Relaxed structures: P42/mnm RuO2(100) on I41md NbP(001)

5 cells of RuO2(100) on 6 of NbP(001), with [012] along [2-10]; the film is strained by +0.1% and −4.1% in the plane and +2.7% along its normal. The learned potential PET-MAD placed the film on the substrate, for up to three pairs of terminations. DFT then relaxed up to 6 Å on each side of the interface, with the rest of the substrate held and the rest of the film rigid, and the same atoms of each slab alone.

The interface (30 Nb, 60 O, 30 P and 30 Ru atoms), relaxed in r2SCAN+rVV10:
150
Lattice="3.3343 6.6686 0 -6.6686 6.6686 0 0 0 40.32" pbc="T T F"
P -1.666 4.993 6.606
P 1.668 4.993 6.606
P -5.001 8.327 6.606
P -1.666 8.327 6.606
P 1.668 8.327 6.606
P -1.667 11.662 6.606
Nb 0.003 3.326 7.489
Nb -3.331 6.66 7.489
Nb 0.003 6.66 7.489
Nb -3.331 9.994 7.489
Nb 0.003 9.994 7.489
Nb -3.331 13.329 7.489
P 0.002 1.66 9.426
P -3.333 4.994 9.426
P 0.002 4.994 9.426
P -3.333 8.328 9.426
P 0.002 8.328 9.426
P -3.333 11.663 9.426
Nb -1.666 3.328 10.391
Nb -5 6.662 10.391
Nb -1.666 6.662 10.391
Nb 1.668 6.662 10.391
Nb -5 9.997 10.391
Nb -1.666 9.997 10.391
P 0 0 12.282
P -3.334 3.334 12.282
P 0 3.334 12.282
P -3.334 6.669 12.282
P 0 6.669 12.282
P -3.334 10.003 12.282
Nb -1.667 1.667 13.225
Nb -5.002 5.001 13.225
Nb -1.667 5.002 13.225
Nb 1.667 5.002 13.225
Nb -5.002 8.336 13.225
Nb -1.667 8.336 13.225
P -1.669 3.323 15.138
P 1.664 3.351 15.126
P -4.987 6.665 15.133
P -1.676 6.675 15.128
P 1.665 6.668 15.124
P -1.655 9.998 15.121
Nb 0.013 1.668 16.079
Nb -3.314 4.988 16.071
Nb -0.019 5.007 16.087
Nb -0.008 8.318 16.087
Nb -3.336 8.357 16.066
Nb -3.319 11.673 16.066
P 1.658 5.101 17.929
P -1.622 1.644 17.981
P -1.765 8.316 17.958
P -5.01 8.369 18.022
P -1.597 11.594 17.951
P -1.69 5.01 18.075
Nb 0.057 3.382 18.914
Nb -3.406 6.705 18.931
Nb -0.057 9.842 18.936
Nb -3.266 13.268 18.947
Nb 0.045 6.7 19.037
Nb -3.342 10.121 19.091
O 1.64 3.803 20.448
O -0.328 8.256 20.359
O -2.751 11.901 20.376
O -0.963 3.019 20.551
O -2.994 6.69 20.762
Ru -2.284 8.528 21.15
Ru 2.183 5.661 21.245
Ru -0.031 4.54 21.346
Ru -4.982 6.996 21.274
Ru -2.828 3.255 21.377
O -0.163 0.574 22.01
O -4.086 8.56 22.03
O -1.363 10.016 22.047
O -1.906 4.767 22.093
O 0.57 6.134 22.195
O -4.395 5.878 22.739
O 0.3 3.222 22.818
O -1.731 7.393 22.833
O 0.925 8.653 22.781
O -3.73 11.221 22.766
Ru -0.645 1.716 23.553
Ru -2.614 5.827 23.596
Ru -4.61 9.698 23.574
Ru -1.964 11.064 23.559
Ru -0.008 7.199 23.657
O -3.528 4.275 24.439
O -5.554 8.211 24.434
O -0.888 5.654 24.508
O 1.775 6.93 24.502
O -2.862 9.563 24.457
O -1.197 2.92 24.98
O 1.467 4.231 24.995
O -3.234 6.939 25.016
O -2.553 12.243 24.994
O -0.559 8.313 25.061
Ru -2.946 3.101 25.89
Ru -0.286 4.407 25.872
Ru 2.377 5.736 25.878
Ru -4.97 7.072 25.886
Ru -2.305 8.425 25.911
O -0.032 0.557 26.788
O -2.032 4.558 26.788
O 0.635 5.892 26.788
O -4.033 8.559 26.788
O -1.365 9.893 26.788
O 0.305 3.225 27.275
O -4.363 5.892 27.275
O -1.696 7.226 27.275
O 0.972 8.56 27.275
O -3.696 11.227 27.275
Ru -0.634 1.755 28.18
Ru -2.634 5.756 28.18
Ru 0.033 7.09 28.18
Ru -4.635 9.758 28.18
Ru -1.967 11.091 28.18
O -3.565 4.287 29.07
O -0.898 5.62 29.07
O 1.77 6.954 29.07
O -5.566 8.288 29.07
O -2.898 9.621 29.07
O -1.229 2.954 29.586
O 1.438 4.287 29.586
O -3.23 6.955 29.586
O -0.562 8.289 29.586
O -2.563 12.29 29.586
Ru -2.97 3.099 30.48
Ru -0.302 4.432 30.48
Ru 2.365 5.766 30.48
Ru -4.97 7.1 30.48
Ru -2.303 8.434 30.48
O -0.042 0.577 31.383
O -2.042 4.578 31.383
O 0.625 5.912 31.383
O -4.043 8.579 31.383
O -1.375 9.913 31.383
O 0.278 3.271 31.929
O -4.39 5.938 31.929
O -1.723 7.272 31.929
O 0.944 8.605 31.929
O -3.724 11.273 31.929
Ru -0.603 1.697 32.775
Ru -2.603 5.698 32.775
Ru 0.064 7.032 32.775
Ru -4.604 9.699 32.775
Ru -1.936 11.033 32.775
O -3.685 4.528 33.769
O -1.018 5.862 33.769
O 1.649 7.196 33.769
O -5.686 8.529 33.769
O -3.018 9.863 33.769

The strained slab of P42/mnm RuO2(100) alone (60 O and 30 Ru atoms), relaxed in r2SCAN+rVV10:
90
Lattice="3.3343 6.6686 0 -6.6686 6.6686 0 0 0 26.88" pbc="T T F"
O -1.305 3.194 6.773
O 1.35 4.545 6.77
O -3.317 7.226 6.769
O -0.643 8.547 6.77
O -2.656 12.562 6.767
Ru -2.892 3.041 7.776
Ru -0.232 4.371 7.777
Ru 2.432 5.712 7.772
Ru -4.902 7.051 7.772
Ru -2.228 8.382 7.772
O -0.019 0.625 8.606
O -2.023 4.632 8.593
O 0.647 5.963 8.598
O -4.022 8.628 8.602
O -1.357 9.966 8.593
O 0.325 3.261 9.171
O -4.343 5.931 9.163
O -1.675 7.268 9.167
O 0.992 8.598 9.171
O -3.677 11.265 9.166
Ru -0.597 1.774 10.065
Ru -2.599 5.78 10.059
Ru 0.068 7.111 10.062
Ru -4.597 9.778 10.062
Ru -1.932 11.115 10.059
O -3.518 4.286 10.938
O -0.852 5.618 10.941
O 1.815 6.952 10.944
O -5.519 8.288 10.945
O -2.849 9.621 10.941
O -1.179 2.947 11.471
O 1.487 4.281 11.469
O -3.181 6.95 11.468
O -0.513 8.283 11.469
O -2.515 12.285 11.468
Ru -2.919 3.09 12.362
Ru -0.252 4.423 12.362
Ru 2.416 5.756 12.364
Ru -4.92 7.09 12.364
Ru -2.252 8.425 12.363
O 0.007 0.564 13.255
O -1.993 4.566 13.255
O 0.674 5.899 13.255
O -3.994 8.567 13.255
O -1.327 9.9 13.255
O 0.343 3.233 13.741
O -4.325 5.9 13.741
O -1.657 7.234 13.741
O 1.01 8.568 13.741
O -3.658 11.235 13.741
Ru -0.595 1.763 14.646
Ru -2.595 5.764 14.646
Ru 0.072 7.098 14.646
Ru -4.596 9.765 14.646
Ru -1.929 11.099 14.646
O -3.526 4.294 15.536
O -0.859 5.628 15.536
O 1.808 6.962 15.536
O -5.527 8.295 15.536
O -2.86 9.629 15.536
O -1.191 2.961 16.053
O 1.477 4.295 16.053
O -3.191 6.962 16.053
O -0.524 8.296 16.053
O -2.524 12.297 16.053
Ru -2.931 3.106 16.946
Ru -0.264 4.44 16.946
Ru 2.404 5.774 16.946
Ru -4.932 7.108 16.946
Ru -2.264 8.441 16.946
O -0.003 0.585 17.849
O -2.004 4.586 17.849
O 0.664 5.92 17.849
O -4.004 8.587 17.849
O -1.337 9.921 17.849
O 0.316 3.278 18.395
O -4.352 5.946 18.395
O -1.684 7.279 18.395
O 0.983 8.613 18.395
O -3.685 11.281 18.395
Ru -0.564 1.705 19.242
Ru -2.564 5.706 19.242
Ru 0.103 7.04 19.242
Ru -4.565 9.707 19.242
Ru -1.898 11.041 19.242
O -3.647 4.536 20.235
O -0.979 5.87 20.235
O 1.688 7.203 20.235
O -5.647 8.537 20.235
O -2.98 9.871 20.235
